Relaxed structures from a DFT study of interstitial O near the interface of SiO2 on Si3N4

They can include metastable forms and reference structures, such as a clean host or a free molecule. Learned potentials proposed many of the starting structures, and made any amorphous part.

A periodic cell (H11N81O76Si97, charge -1, net moment 1 μB), relaxed in r2SCAN:
265
Lattice="11.3 0 0 0 11.3 0 0.0291 0.0511 25.4063" pbc="T T T"
O 6.324 10.14 0.126
Si 6.887 8.617 0.235
N 1.815 6.469 0.331
Si 3.231 9.733 0.292
O 10.515 10.584 0.317
O 8.992 5.917 0.376
N 10.738 7.858 0.417
Si 9.65 2.25 0.683
O 4.996 5.932 0.806
N 4.204 8.37 0.807
O 11.107 2.94 0.922
N 1.69 9.268 0.858
Si 1.173 2.004 1.054
Si 6.127 4.81 1.1
N 3.799 11.149 1.068
N 8.327 3.101 1.287
Si 3.492 3.822 1.316
Si 5.532 10.916 1.267
Si 10.027 6.616 1.406
N 6.289 1.046 1.601
O 2.578 2.527 1.663
N 5.101 3.516 1.728
N 9.281 0.866 1.827
N 6.649 7.963 1.824
Si 10.636 11.121 1.882
N 11.223 5.503 1.986
Si 1.545 6.13 1.952
Si 7.796 1.6 2.072
N 0.692 0.877 2.216
N 2.729 4.955 2.323
N 7.125 5.284 2.438
Si 5.052 8.419 2.37
Si 1.326 9.189 2.561
Si 5.54 2.158 2.719
Si 8.059 3.895 2.802
N 11.002 9.761 2.844
N 5.23 10.06 2.785
N 9.176 7.108 2.896
H 10.291 9.044 2.947
Si 3.778 11.022 2.867
Si 7.42 6.929 2.953
N 1.504 7.54 3.061
N 7.096 2.548 3.409
Si 11.007 4.61 3.444
H 3.653 6.895 3.486
N 2.407 10.183 3.487
N 4.329 1.263 3.615
N 0.905 3.42 3.734
N 9.519 3.841 3.726
N 4.438 7.493 3.693
Si 0.731 1.688 3.835
Si 2.41 4.24 3.844
H 9.745 1.847 4.114
N 10.493 1.269 4.461
Si 9.69 6.71 4.534
N 11.197 5.991 4.627
N 6.865 7.379 4.581
N 2.458 5.67 4.718
Si 1.379 6.918 4.717
N 1.992 1.136 4.893
N 3.468 3.522 4.978
Si 3.557 1.859 5.094
N 8.472 5.54 5.114
Si 1.932 10.707 5.086
H 7.457 2.435 5.232
Si 5.284 7.21 5.166
Si 9.071 4.005 5.455
N 0.37 10.394 5.657
Si 10.322 0.294 5.8
N 9.304 7.766 5.844
Si 7.824 6.835 5.926
N 8.131 2.679 5.965
Si 3.35 4.986 5.952
N 4.912 5.659 6.016
N 1.89 7.697 6.2
N 3.138 10.129 6.193
H 5.645 10.694 6.25
N 8.968 10.658 6.3
H 10.896 4.989 6.37
N 4.247 1.52 6.647
N 10.226 4.279 6.64
N 5.117 8.276 6.562
Si 3.4 8.515 6.79
Si 9.342 9.06 6.905
Si 4.394 11.105 6.878
N 10.785 0.815 7.334
N 2.313 5.157 7.35
Si 5.847 5.254 7.43
N 7.048 6.546 7.401
Si 0.411 10.612 7.369
Si 7.552 2.455 7.569
N 6.139 3.528 7.626
Si 1.86 6.779 7.731
N 7.76 9.139 7.784
Si 8.082 10.874 7.816
N 6.884 0.831 7.907
Si 6.38 8.126 7.881
N 10.812 9.259 7.932
N 1.688 0.172 8.126
Si 4.737 2.543 8.051
N 0.649 3.114 8.229
Si 10.315 3.751 8.228
N 3.208 7.667 8.307
Si 0.575 1.454 8.449
N 9.02 2.652 8.513
Si 1.999 4.04 8.608
N 4.329 10.782 8.592
N 4.951 5.527 8.842
N 3.334 3.093 8.853
N 0.603 6.933 8.913
Si 5.729 0.346 9.197
Si 0.282 8.589 9.292
Si 2.713 10.884 9.348
N 8.956 11.135 9.278
Si 4.329 6.993 9.441
N 10.232 4.849 9.546
N 5.65 8.126 9.484
N 5.182 1.849 9.644
H 5.294 4.952 9.603
Si 9.487 1.45 9.691
N 1.753 9.507 9.846
N 11.19 1.286 10.053
N 1.714 4.822 10.121
H 9.474 4.647 10.184
Si 0.249 5.726 10.175
N 6.48 10.637 10.304
Si 3.674 2.282 10.377
N 2.653 0.878 10.544
Si 8.049 11.199 10.732
N 8.326 1.619 10.938
N 10.916 8.695 10.864
Si 5.864 9.138 10.866
N 3.857 6.468 11.016
H 8.787 7.086 10.975
Si 1.052 0.945 11.325
Si 2.908 4.997 11.321
Si 1.179 9.241 11.454
N 3.669 3.47 11.67
Si 9.956 7.56 11.728
N 11.142 6.256 11.796
N 4.437 9.137 11.903
O 7.036 8.791 11.967
N 0.941 10.726 12.207
Si 3.73 7.603 12.306
N 2.014 8.01 12.403
N 8.568 10.929 12.37
O 1.107 2.063 12.453
Si 8.689 1.41 12.586
O 2.2 5.409 12.739
N 10.052 2.312 12.905
Si 1.112 6.603 12.912
O 5.554 4.632 13.014
Si 7.34 10.002 13.062
N 5.936 11.049 13.067
Si 4.354 3.53 13.306
N 9.55 8.19 13.274
Si 4.494 10.189 13.331
H 10.134 8.988 13.509
O 3.167 11.069 13.568
O 7.569 1.843 13.683
O 4.969 2.113 13.713
N 4.611 6.995 13.747
Si 1.565 10.833 13.79
Si 0.116 2.112 13.912
Si 5.97 5.908 13.926
O 7.403 6.731 13.864
Si 6.176 1.131 14.037
O 0.796 0.703 14.529
O 0.921 3.411 14.508
O 0.736 6.893 14.475
Si 8.354 7.936 14.48
O 3.451 3.865 14.652
N 7.483 9.425 14.681
O 1.295 9.486 14.652
N 4.761 9.487 14.91
O 10.231 2.103 15.171
Si 4.424 7.864 15.231
O 6.191 5.156 15.357
Si 1.404 8.066 15.404
O 6.199 0.477 15.537
Si 2.136 3.415 15.539
Si 6.18 10.13 15.666
O 2.923 7.643 15.751
O 9.085 7.736 15.911
O 2.35 1.933 16.261
O 5.504 7.364 16.361
Si 10.238 1.974 16.734
O 1.614 4.48 16.705
Si 6.28 5.976 16.74
O 10.449 5.782 16.847
O 0.748 8.254 16.868
O 8.743 1.55 17.166
Si 9.263 6.804 17.217
O 0.041 0.926 17.3
O 6.096 9.894 17.283
Si 1.642 0.909 17.355
O 7.766 6.16 17.368
O 10.614 3.334 17.525
Si 0.172 4.683 17.465
O 1.963 10.577 17.452
O 5.443 5.115 17.78
Si 1.197 9.266 18.068
O 4.674 2.761 18.359
Si 7.97 1.768 18.541
O 7.259 3.229 18.613
O 9.637 7.554 18.627
Si 5.816 10.747 18.639
O 6.836 0.666 18.704
O 2.237 1.546 18.737
Si 5.782 3.88 18.744
O 11.094 9.732 18.745
O 4.364 0.141 18.798
O 0.415 5.158 18.984
Si 3.8 1.627 19.122
O 2.068 8.39 19.168
Si 9.972 8.867 19.528
O 9.028 1.492 19.728
O 8.559 9.605 19.785
O 6.023 9.827 19.97
O 5.705 4.582 20.198
O 3.828 6.565 20.194
Si 2.495 7.477 20.459
Si 0.69 4.999 20.55
O 3.898 2.131 20.658
O 1.792 3.821 20.721
Si 7.37 9.84 20.872
O 1.32 6.452 20.971
O 10.6 8.743 21.04
Si 4.815 5.605 21.076
Si 8.955 0.986 21.255
O 10.631 4.573 21.383
Si 3.096 3.253 21.491
O 7.657 11.317 21.531
O 10.234 0.065 21.62
O 2.892 8.472 21.693
O 3.941 4.56 21.968
O 5.784 6.521 21.973
O 7.29 8.689 22.017
O 8.944 2.398 22.061
Si 10.839 9.954 22.122
O 1.118 10.264 22.36
Si 10.025 3.533 22.503
O 2.643 2.45 22.796
Si 6.814 7.379 22.868
Si 2.197 9.207 22.943
O 11.269 2.651 23.022
O 8.089 6.449 23.272
O 10.141 9.448 23.489
Si 1.4 2.913 23.682
O 9.323 4.289 23.759
O 1.445 4.597 23.761
O 1.292 8.138 23.773
O 3.689 6.537 23.997
O 3.233 9.824 24.045
N 6.123 7.771 24.391
Si 8.324 5.351 24.456
Si 2.551 5.49 24.567
H 9.548 1.795 24.727
O 1.522 1.848 24.902
O 6.909 4.764 25.033
Si 4.71 7.163 25.131
Si 9.977 9.262 25.078
O 3.377 4.229 25.172
O 8.459 8.874 25.346
Si 1.093 7.986 25.366

A periodic cell (H11N81O76Si97, net moment 2 μB), relaxed in r2SCAN:
265
Lattice="11.3 0 0 0 11.3 0 0.0291 0.0511 25.4063" pbc="T T T"
O 6.314 10.125 0.14
N 1.802 6.458 0.341
Si 6.88 8.605 0.254
Si 3.219 9.716 0.306
O 10.512 10.573 0.321
O 8.987 5.903 0.392
N 10.727 7.849 0.436
Si 9.644 2.237 0.677
O 4.993 5.921 0.81
N 4.194 8.354 0.825
O 11.091 2.94 0.933
N 1.678 9.252 0.87
Si 1.159 2.003 1.051
Si 6.122 4.795 1.093
N 3.783 11.135 1.078
N 8.312 3.082 1.272
Si 3.483 3.817 1.32
Si 5.514 10.899 1.273
Si 10.018 6.605 1.421
N 6.267 1.032 1.597
O 2.562 2.525 1.667
N 5.092 3.505 1.728
N 9.271 0.855 1.83
N 6.641 7.953 1.849
Si 10.629 11.109 1.88
N 11.215 5.497 2.003
Si 1.539 6.122 1.963
Si 7.777 1.578 2.055
N 0.676 0.873 2.214
N 2.724 4.95 2.335
N 7.118 5.264 2.444
Si 5.04 8.405 2.385
Si 1.313 9.174 2.569
Si 5.523 2.143 2.717
Si 8.047 3.869 2.782
N 5.215 10.048 2.797
N 9.163 7.078 2.933
N 10.991 9.757 2.859
Si 3.763 11.011 2.873
Si 7.41 6.907 2.963
H 10.277 9.042 2.957
N 1.492 7.527 3.08
N 7.087 2.527 3.397
Si 10.992 4.605 3.453
H 3.657 6.864 3.49
N 2.391 10.173 3.49
N 4.311 1.253 3.621
N 0.885 3.413 3.743
N 9.494 3.842 3.728
N 4.434 7.471 3.708
Si 0.714 1.681 3.828
Si 2.395 4.227 3.848
H 9.693 1.693 4.026
N 10.482 1.26 4.473
Si 9.688 6.708 4.573
N 6.863 7.298 4.614
N 2.434 5.646 4.74
N 11.185 5.973 4.654
Si 1.368 6.903 4.733
N 1.965 1.122 4.892
N 3.451 3.504 4.981
Si 3.531 1.843 5.101
Si 1.918 10.691 5.085
H 7.409 2.426 5.18
N 8.51 5.519 5.224
Si 5.264 7.175 5.185
Si 9.051 3.938 5.441
N 0.373 10.374 5.699
Si 10.332 0.268 5.801
N 8.047 2.673 5.948
N 9.292 7.757 5.887
Si 3.319 4.949 5.969
Si 7.815 6.819 5.988
H 5.617 10.726 6.016
N 4.865 5.652 6.052
N 1.876 7.665 6.226
N 3.102 10.107 6.201
H 10.932 4.881 6.345
N 8.966 10.653 6.295
N 10.234 4.201 6.636
N 5.103 8.269 6.559
N 4.188 1.494 6.657
Si 3.382 8.499 6.805
Si 4.424 11.079 6.788
Si 9.342 9.065 6.937
N 10.81 0.836 7.314
N 2.288 5.095 7.387
N 7.002 6.519 7.443
Si 0.436 10.629 7.411
Si 7.412 2.45 7.527
Si 5.78 5.227 7.469
N 6.006 3.497 7.625
Si 1.853 6.743 7.748
Si 7.998 10.869 7.747
N 7.726 9.131 7.763
N 6.804 0.811 7.854
Si 6.346 8.118 7.897
N 10.803 9.288 7.975
Si 4.603 2.487 8.128
N 1.677 0.196 8.27
N 0.524 3.154 8.336
Si 10.198 3.791 8.282
N 3.213 7.618 8.312
Si 0.53 1.461 8.483
N 8.867 2.722 8.493
N 4.398 10.654 8.458
Si 1.957 4.023 8.686
N 3.148 2.912 8.946
N 4.893 5.478 8.895
N 0.586 6.926 8.921
Si 5.658 0.322 9.197
N 8.853 11.184 9.208
Si 0.304 8.585 9.307
Si 2.836 10.764 9.326
Si 4.319 6.971 9.483
N 5.641 8.099 9.505
Si 9.318 1.499 9.612
H 5.238 4.889 9.648
N 10.192 4.877 9.596
N 5.117 1.824 9.658
N 1.808 9.44 9.825
N 10.986 1.287 9.985
H 9.326 4.944 10.113
N 1.718 4.851 10.174
Si 0.248 5.746 10.208
N 6.458 10.619 10.294
N 3.398 0.421 10.634
Si 3.404 2.154 10.574
Si 8.011 11.185 10.705
N 10.953 8.756 10.885
Si 5.87 9.124 10.879
N 8.338 1.603 10.991
H 8.825 7.158 10.995
N 3.856 6.497 11.068
O 1.769 2.073 11.282
Si 2.942 5.003 11.381
Si 1.221 9.318 11.439
Si 0.483 1.13 11.498
N 3.794 3.524 11.702
N 11.161 6.305 11.817
Si 9.995 7.623 11.754
N 4.485 9.158 11.948
O 7.054 8.76 11.966
N 0.989 10.845 12.174
Si 3.756 7.646 12.348
N 8.664 10.807 12.269
N 2.035 8.084 12.422
Si 8.952 1.234 12.532
N 10.602 1.718 12.67
O 2.21 5.453 12.781
Si 1.142 6.668 12.923
O 5.668 4.748 13
Si 7.409 9.97 13.04
N 6.058 11.09 13.062
Si 4.535 3.58 13.275
N 9.619 8.215 13.318
Si 4.58 10.265 13.324
H 10.21 9.007 13.555
O 3.23 11.129 13.585
O 7.947 1.699 13.726
O 5.325 2.25 13.69
N 4.641 7.051 13.793
Si 1.642 10.841 13.761
O 7.465 6.786 13.921
Si 6.434 1.162 14.017
Si 6.02 5.992 13.961
Si 0.027 2.006 14.17
O 1.113 3.191 14.227
O 0.783 6.93 14.496
Si 8.428 7.977 14.53
O 0.85 0.667 14.573
O 3.562 3.816 14.618
O 1.335 9.516 14.632
N 7.568 9.468 14.684
N 4.843 9.565 14.913
O 10.205 2.281 15.276
Si 4.474 7.949 15.261
Si 2.216 3.349 15.42
O 6.209 5.216 15.385
Si 1.445 8.109 15.417
O 6.357 0.536 15.526
Si 6.27 10.194 15.665
O 2.971 7.741 15.787
O 9.147 7.786 15.964
O 2.399 1.907 16.217
O 5.542 7.431 16.396
O 1.514 4.394 16.505
Si 6.3 6.031 16.77
Si 10.233 2.021 16.86
O 10.453 5.773 16.853
O 0.759 8.29 16.865
O 8.746 1.55 17.21
Si 1.689 0.919 17.347
O 0.08 0.966 17.256
Si 9.295 6.825 17.252
O 6.162 9.958 17.28
Si 0.194 4.684 17.445
O 7.791 6.201 17.39
O 1.973 10.593 17.462
O 10.601 3.361 17.656
O 5.464 5.162 17.804
Si 1.204 9.281 18.084
O 4.697 2.793 18.363
Si 7.964 1.796 18.588
O 7.282 3.267 18.625
Si 5.83 10.772 18.647
O 2.264 1.592 18.71
O 9.692 7.546 18.665
O 4.37 0.161 18.777
O 6.822 0.713 18.757
Si 5.8 3.917 18.759
O 11.099 9.755 18.752
O 0.577 5.173 18.926
Si 3.827 1.653 19.12
O 2.072 8.4 19.175
Si 9.992 8.88 19.552
O 9.046 1.501 19.746
O 8.567 9.599 19.798
O 6.031 9.841 19.968
O 5.716 4.598 20.218
O 3.828 6.571 20.209
Si 0.724 5 20.521
Si 2.495 7.484 20.469
O 3.916 2.134 20.661
O 1.814 3.818 20.725
Si 7.373 9.846 20.882
O 1.317 6.458 20.969
Si 4.818 5.616 21.094
O 10.625 8.762 21.057
Si 8.959 0.996 21.278
O 10.642 4.564 21.316
Si 3.114 3.253 21.503
O 7.661 11.325 21.536
O 10.236 0.076 21.648
O 2.88 8.48 21.703
O 3.952 4.561 21.983
O 5.782 6.535 21.99
O 7.281 8.703 22.031
O 8.94 2.418 22.065
Si 10.841 9.966 22.15
O 1.117 10.277 22.401
Si 10.035 3.554 22.474
O 2.653 2.448 22.803
Si 6.812 7.391 22.883
O 11.275 2.666 22.993
Si 2.19 9.204 22.961
O 8.092 6.469 23.286
O 10.125 9.44 23.5
Si 1.399 2.916 23.672
O 9.345 4.32 23.733
O 1.443 4.599 23.754
O 1.279 8.13 23.783
O 3.68 6.537 24.006
O 3.232 9.806 24.063
N 6.119 7.766 24.408
Si 8.33 5.356 24.453
Si 2.542 5.488 24.57
H 9.554 1.785 24.72
O 1.499 1.853 24.898
O 6.915 4.761 25.031
Si 4.703 7.156 25.14
Si 9.966 9.25 25.089
O 3.366 4.226 25.178
Si 1.08 7.973 25.375
O 8.452 8.865 25.375

A periodic cell (H11N81O76Si97, charge -2), relaxed in r2SCAN:
265
Lattice="11.3 0 0 0 11.3 0 0.0291 0.0511 25.4063" pbc="T T T"
O 6.324 10.152 0.136
N 1.826 6.489 0.35
Si 6.889 8.631 0.257
Si 3.237 9.742 0.315
O 10.52 10.6 0.327
O 9.021 5.927 0.374
N 10.741 7.875 0.421
Si 9.662 2.271 0.693
O 5.008 5.934 0.794
N 4.208 8.377 0.819
O 11.118 2.967 0.923
N 1.694 9.281 0.874
Si 1.178 2.025 1.065
Si 6.145 4.818 1.101
N 3.801 11.161 1.078
N 8.337 3.126 1.28
Si 3.502 3.843 1.331
Si 5.532 10.928 1.282
Si 10.033 6.64 1.427
N 6.29 1.06 1.598
O 2.589 2.543 1.658
N 5.112 3.528 1.723
N 9.283 0.886 1.817
N 6.649 7.973 1.835
Si 10.642 11.143 1.897
N 11.236 5.531 1.993
Si 1.559 6.152 1.979
Si 7.796 1.622 2.064
N 0.698 0.893 2.213
N 2.737 4.969 2.341
N 7.139 5.304 2.432
Si 5.054 8.428 2.392
Si 1.336 9.204 2.588
Si 5.54 2.168 2.73
Si 8.075 3.917 2.808
N 5.232 10.072 2.791
N 9.178 7.155 2.897
N 11.008 9.778 2.851
Si 3.781 11.039 2.891
Si 7.421 6.944 2.982
H 10.292 9.069 2.974
N 1.518 7.555 3.088
N 7.102 2.568 3.387
Si 11.017 4.641 3.453
H 3.628 6.923 3.488
N 2.411 10.2 3.502
N 4.331 1.276 3.624
N 0.904 3.431 3.731
N 9.534 3.883 3.719
N 4.429 7.496 3.696
Si 0.733 1.697 3.851
Si 2.413 4.237 3.863
H 9.752 1.877 4.178
N 10.496 1.256 4.454
N 11.188 6.024 4.626
Si 9.691 6.772 4.551
N 6.837 7.412 4.592
N 2.439 5.655 4.75
Si 1.381 6.919 4.758
N 1.989 1.135 4.895
N 3.471 3.511 4.984
Si 3.558 1.847 5.143
H 7.53 2.512 5.121
N 8.465 5.611 5.068
Si 1.936 10.706 5.126
Si 5.255 7.216 5.187
Si 9.096 4.108 5.454
N 0.383 10.384 5.706
Si 10.322 0.268 5.794
N 8.145 2.813 5.88
Si 7.809 6.872 5.94
N 9.299 7.789 5.882
Si 3.342 4.957 5.98
N 4.881 5.674 6.021
H 5.596 10.658 6.018
N 3.108 10.12 6.229
N 8.959 10.647 6.235
N 1.88 7.662 6.256
H 10.878 5.109 6.469
N 5.075 8.272 6.577
N 4.195 1.48 6.682
N 10.198 4.396 6.691
Si 3.373 8.52 6.852
Si 9.287 9.106 6.936
Si 4.475 11.079 6.85
N 10.771 0.822 7.317
Si 7.466 2.466 7.408
N 2.325 5.076 7.396
Si 5.808 5.232 7.435
N 7.013 6.541 7.4
Si 0.385 10.627 7.432
N 6.82 0.927 7.477
N 6.059 3.531 7.566
Si 7.875 10.967 7.63
N 7.663 9.18 7.703
Si 1.87 6.71 7.769
Si 6.336 8.128 7.877
N 10.754 9.277 7.985
Si 4.762 2.44 8.149
N 1.607 0.182 8.324
N 0.565 3.123 8.308
Si 10.243 3.786 8.262
N 3.211 7.601 8.346
Si 0.472 1.462 8.507
N 8.896 2.739 8.454
N 4.299 10.577 8.487
Si 1.995 3.947 8.668
N 3.234 2.878 8.935
N 4.918 5.465 8.87
N 0.573 6.879 8.916
N 8.677 11.222 9.147
Si 0.246 8.533 9.292
Si 2.737 10.708 9.346
Si 4.332 6.933 9.481
N 5.659 8.052 9.513
Si 9.25 1.493 9.566
H 5.26 4.846 9.599
N 10.215 4.83 9.629
N 5.249 1.863 9.694
Si 5.045 0.216 9.762
N 1.734 9.379 9.829
N 10.897 1.24 9.986
H 9.404 4.734 10.222
N 1.75 4.818 10.162
Si 0.267 5.689 10.206
N 6.316 10.593 10.395
Si 3.428 2.1 10.544
N 3.508 0.309 10.605
Si 7.864 11.242 10.632
N 10.898 8.681 10.884
Si 5.874 9.036 10.901
N 8.278 1.634 10.974
H 8.79 7.041 11.049
N 3.876 6.452 11.079
O 1.764 1.991 11.194
Si 0.445 1.099 11.441
Si 2.948 4.958 11.372
Si 1.159 9.269 11.433
N 3.77 3.473 11.731
N 11.164 6.241 11.832
Si 9.975 7.538 11.758
O 7.053 8.692 11.998
N 4.486 9.089 11.981
N 0.93 10.797 12.171
N 8.604 10.803 12.19
Si 3.731 7.594 12.352
N 2.012 8.048 12.431
Si 8.921 1.209 12.477
N 10.58 1.684 12.655
O 2.226 5.426 12.786
Si 1.138 6.621 12.922
O 5.668 4.711 13.025
Si 7.4 9.958 13.005
N 6.027 11.058 13.099
Si 4.524 3.544 13.273
N 9.619 8.16 13.325
Si 4.558 10.216 13.33
H 10.2 8.97 13.524
O 3.196 11.058 13.6
O 7.944 1.655 13.721
O 5.317 2.227 13.731
Si 1.599 10.796 13.736
N 4.621 7.007 13.825
Si 6.431 1.136 14.023
Si 6.004 5.96 13.979
O 7.449 6.759 13.962
Si 11.314 1.968 14.138
O 1.106 3.154 14.207
O 0.788 6.877 14.51
Si 8.418 7.965 14.524
O 0.839 0.638 14.571
O 3.557 3.795 14.633
O 1.28 9.485 14.639
N 7.577 9.463 14.666
N 4.84 9.535 14.933
O 10.216 2.271 15.271
Si 4.463 7.924 15.273
Si 2.201 3.326 15.397
O 6.199 5.189 15.412
Si 1.428 8.078 15.408
O 6.363 0.521 15.545
Si 6.277 10.177 15.646
O 2.956 7.739 15.804
O 9.12 7.782 15.978
O 2.39 1.892 16.216
O 5.521 7.41 16.427
O 1.49 4.369 16.488
Si 10.236 2.007 16.848
Si 6.288 6.018 16.783
O 10.43 5.757 16.86
O 0.75 8.256 16.871
O 8.749 1.536 17.201
Si 1.687 0.899 17.334
O 0.077 0.952 17.268
Si 9.278 6.818 17.256
O 6.185 9.941 17.276
Si 0.181 4.668 17.432
O 7.778 6.19 17.415
O 1.971 10.573 17.453
O 10.59 3.346 17.66
O 5.455 5.153 17.828
Si 1.21 9.257 18.072
O 4.703 2.78 18.377
Si 7.971 1.787 18.578
O 7.286 3.258 18.621
Si 5.844 10.76 18.631
O 2.269 1.565 18.705
O 9.688 7.534 18.674
O 4.382 0.146 18.772
O 6.828 0.708 18.759
Si 5.804 3.906 18.768
O 11.111 9.736 18.753
O 0.581 5.162 18.911
Si 3.828 1.634 19.119
O 2.089 8.393 19.171
Si 9.999 8.87 19.553
O 9.054 1.501 19.737
O 8.58 9.604 19.79
O 6.044 9.84 19.963
O 5.736 4.585 20.23
O 3.845 6.567 20.211
Si 0.735 4.995 20.506
Si 2.512 7.482 20.469
O 3.909 2.116 20.662
O 1.83 3.818 20.707
Si 7.386 9.848 20.876
O 1.329 6.454 20.953
Si 4.836 5.613 21.1
O 10.627 8.759 21.061
Si 8.979 0.997 21.27
O 10.654 4.563 21.3
Si 3.12 3.249 21.501
O 7.68 11.327 21.53
O 10.259 0.078 21.624
O 2.893 8.477 21.703
O 3.964 4.555 21.976
O 5.8 6.537 21.986
O 7.294 8.704 22.02
O 8.965 2.418 22.055
Si 10.86 9.97 22.148
O 1.139 10.277 22.375
Si 10.051 3.562 22.475
O 2.656 2.459 22.805
Si 6.823 7.401 22.89
O 11.298 2.687 22.99
Si 2.208 9.212 22.966
O 8.107 6.482 23.279
O 10.146 9.472 23.502
Si 1.414 2.941 23.691
O 9.351 4.34 23.712
O 1.46 4.624 23.752
O 1.294 8.149 23.786
O 3.693 6.554 24.001
O 3.245 9.829 24.059
N 6.126 7.792 24.399
Si 8.347 5.375 24.458
Si 2.555 5.513 24.586
H 9.569 1.835 24.727
O 1.516 1.872 24.903
O 6.93 4.783 25.023
Si 4.714 7.179 25.143
Si 9.979 9.279 25.098
O 3.371 4.244 25.182
O 8.458 8.889 25.342
Si 1.097 8.002 25.386
